Relaxed point defects in GaInTe2 (R3m)

Each is one defect in a periodic cell, named by the atoms that it adds and removes. Nearby atoms may have rearranged, and its site needn't be the most stable one. Unless it was free, the lattice is the bulk crystal's, which may come from another functional.

In in place of one Te atom (Ga12In13Te23, charge +1), relaxed in r2SCAN+rVV10:
48
Lattice="-8.3664 2.4152 -8.7155 -2.0916 -8.4531 -8.7155 -10.458 1.2076 8.7155" pbc="T T T"
Ga -10.397 -5.993 -17.307
In -10.372 -5.801 -14.611
Te -12.711 -4.79 -13.352
In -8.599 -5.109 -12.417
Te -4.146 -7.257 -9.889
Te -10.391 -3.669 -9.914
Te -14.638 -3.624 -9.922
Te -6.319 -3.65 -9.936
Te -8.365 0.055 -9.884
Ga -10.45 -1.191 -8.763
Ga -12.559 -4.876 -8.749
Ga -4.202 -4.844 -8.697
Ga -14.616 -1.221 -8.692
Ga -6.291 -1.216 -8.723
Ga -16.749 -4.797 -8.642
Ga -8.33 -4.812 -8.566
In -12.516 -4.864 -6.126
In -4.196 -4.813 -6.074
In -18.567 -1.686 -6.109
In -14.585 -1.203 -6.066
In -10.475 -1.229 -6.141
In -6.294 -1.146 -6.107
In -8.302 -4.799 -5.955
In -16.9 -4.321 -6.009
Te -1.922 -3.822 -4.755
Te -4.259 0.245 -4.753
Te -16.732 -0.048 -4.656
Te -12.515 0.027 -4.663
Te -8.416 0.03 -4.719
Te -8.405 -7.277 -4.623
Te -14.536 -3.625 -4.633
Te -10.47 -3.608 -4.642
Te -6.206 -3.514 -4.585
Te -10.465 -6.084 -1.279
Te -4.185 -2.419 -1.255
Te -12.55 -2.428 -1.159
Te -8.365 -2.447 -1.198
Te -14.642 1.224 -1.153
Te -10.491 1.162 -1.215
Te -6.285 1.265 -1.158
Ga -10.46 -3.716 -0.018
Ga -8.408 -0.039 -0.008
Ga -4.148 -0.026 -0.027
Ga -12.58 -0.026 0.055
In -8.384 -0.035 2.622
In -4.244 0 2.589
In -12.569 -0.012 2.679
Te -10.465 1.187 4.073

In in place of one Te atom (Ga12In13Te23, charge -1), loosely relaxed in r2SCAN+rVV10:
48
Lattice="-8.3664 2.4152 -8.7155 -2.0916 -8.4531 -8.7155 -10.458 1.2076 8.7155" pbc="T T T"
In -10.476 -6.055 -15.068
Te -8.378 -4.842 -13.576
Te -12.477 -4.867 -13.387
Te -4.333 -7.245 -9.906
Te -14.5 -3.616 -9.891
Te -8.452 -0.151 -9.882
Te -10.449 -3.672 -9.823
Te -6.299 -3.637 -9.842
Ga -16.728 -4.823 -8.925
Ga -4.183 -4.848 -8.669
Ga -14.659 -1.208 -8.672
Ga -6.275 -1.208 -8.666
Ga -12.521 -4.84 -8.579
Ga -8.355 -4.813 -8.58
Ga -10.482 -1.292 -8.58
In -16.701 -4.863 -6.284
In -4.178 -4.836 -6.056
In -14.67 -1.217 -6.057
In -6.268 -1.201 -6.053
In -12.548 -4.825 -5.966
In -8.372 -4.819 -5.963
In -10.467 -1.244 -5.968
Te -8.366 0.07 -4.673
Te -2.046 -3.678 -4.642
Te -14.713 -3.642 -4.631
Te -6.247 -3.608 -4.57
Te -16.799 -0.04 -4.646
Te -12.586 -0.009 -4.59
Te -4.211 0.057 -4.61
Te -8.387 -7.228 -4.486
Te -10.461 -3.651 -4.456
In -10.444 -6.02 -1.174
Te -12.624 -2.334 -1.181
Te -8.298 -2.264 -1.179
Te -14.612 1.123 -1.185
Te -4.166 -2.403 -1.08
Te -10.487 1.209 -1.073
Te -6.316 1.262 -1.107
Ga -10.447 -3.609 -0.239
Ga -12.587 -0.007 0.126
Ga -4.247 0.031 0.112
Ga -8.364 0.055 0.132
In -10.46 -3.604 2.411
In -12.572 -0.007 2.737
In -8.371 0.014 2.742
In -4.205 0.019 2.725
Te -10.469 1.21 4.205
Ga -10.46 1.187 8.43

In in place of one Te atom (Ga12In13Te23, charge -3), loosely relaxed in r2SCAN+rVV10:
48
Lattice="-8.3664 2.4152 -8.7155 -2.0916 -8.4531 -8.7155 -10.458 1.2076 8.7155" pbc="T T T"
In -10.416 -6.055 -15.008
Te -12.495 -4.869 -13.374
Te -8.376 -4.829 -13.393
Te -8.345 -0.065 -9.896
Te -4.184 -7.255 -9.844
Te -6.305 -3.663 -9.796
Te -14.601 -3.623 -9.783
Te -10.468 -3.649 -9.762
Ga -17.098 -4.651 -8.89
Ga -10.427 -1.158 -8.673
Ga -4.161 -4.862 -8.649
Ga -8.369 -4.836 -8.562
Ga -14.642 -1.208 -8.621
Ga -6.283 -1.222 -8.637
Ga -12.574 -4.824 -8.541
In -16.739 -4.808 -6.243
In -10.426 -1.137 -6.075
In -8.37 -4.839 -5.951
In -4.15 -4.833 -6.033
In -14.635 -1.205 -6.012
In -6.281 -1.196 -6.023
In -12.564 -4.807 -5.931
Te -14.707 -3.62 -4.563
Te -6.254 -3.621 -4.561
Te -2.072 -3.65 -4.557
Te -16.769 -0.037 -4.599
Te -12.532 0.02 -4.588
Te -4.195 0.047 -4.609
Te -8.357 0.053 -4.591
Te -8.324 -7.262 -4.495
Te -10.443 -3.539 -4.548
In -10.407 -6.001 -2.078
Te -12.594 -2.422 -1.16
Te -4.202 -2.414 -1.156
Te -14.636 1.164 -1.08
Te -6.319 1.233 -1.078
Te -8.368 -2.367 -1.038
Te -10.491 1.201 -1.018
Ga -12.129 -7.074 -0.236
Ga -10.479 -4.045 -0.171
Ga -4.156 0.011 0.047
Ga -12.613 -0.087 0.118
Ga -8.367 0.002 0.173
In -10.489 -3.626 2.48
In -4.178 0.007 2.648
In -12.552 -0.016 2.719
In -8.368 0.014 2.787
Te -10.488 1.219 4.232

In in place of one Te atom (Ga12In13Te23, charge -2, atomic moments summing to 0.5 μB), loosely relaxed in r2SCAN+rVV10:
48
Lattice="-8.3664 2.4152 -8.7155 -2.0916 -8.4531 -8.7155 -10.458 1.2076 8.7155" pbc="T T T"
In -10.459 -6.057 -15.06
Te -8.39 -4.838 -13.505
Te -12.487 -4.866 -13.388
Te -4.282 -7.253 -9.884
Te -8.407 -0.115 -9.897
Te -10.461 -3.665 -9.795
Te -6.311 -3.654 -9.82
Te -14.537 -3.613 -9.837
Ga -16.903 -4.74 -8.924
Ga -4.179 -4.859 -8.669
Ga -6.282 -1.217 -8.663
Ga -12.545 -4.836 -8.555
Ga -8.369 -4.823 -8.564
Ga -14.644 -1.203 -8.643
Ga -10.458 -1.232 -8.624
In -16.726 -4.836 -6.274
In -4.174 -4.835 -6.054
In -14.651 -1.211 -6.03
In -10.452 -1.207 -6.015
In -6.273 -1.202 -6.048
In -12.555 -4.816 -5.939
In -8.38 -4.834 -5.943
Te -2.06 -3.67 -4.618
Te -14.72 -3.636 -4.599
Te -6.253 -3.613 -4.564
Te -16.797 -0.044 -4.634
Te -12.558 0.01 -4.587
Te -8.361 0.064 -4.649
Te -4.211 0.055 -4.614
Te -8.375 -7.241 -4.453
Te -10.455 -3.604 -4.47
In -10.417 -6.018 -1.723
Te -12.619 -2.371 -1.17
Te -4.181 -2.405 -1.117
Te -8.319 -2.303 -1.109
Te -14.62 1.133 -1.138
Te -6.328 1.255 -1.095
Te -10.486 1.205 -1.046
Ga -12.359 -7.173 -0.29
Ga -10.459 -3.82 -0.235
Ga -12.596 -0.042 0.126
Ga -4.22 0.025 0.085
Ga -8.366 0.036 0.16
In -10.48 -3.622 2.425
In -12.565 -0.005 2.732
In -4.213 0.023 2.699
In -8.375 0.02 2.776
Te -10.489 1.215 4.23
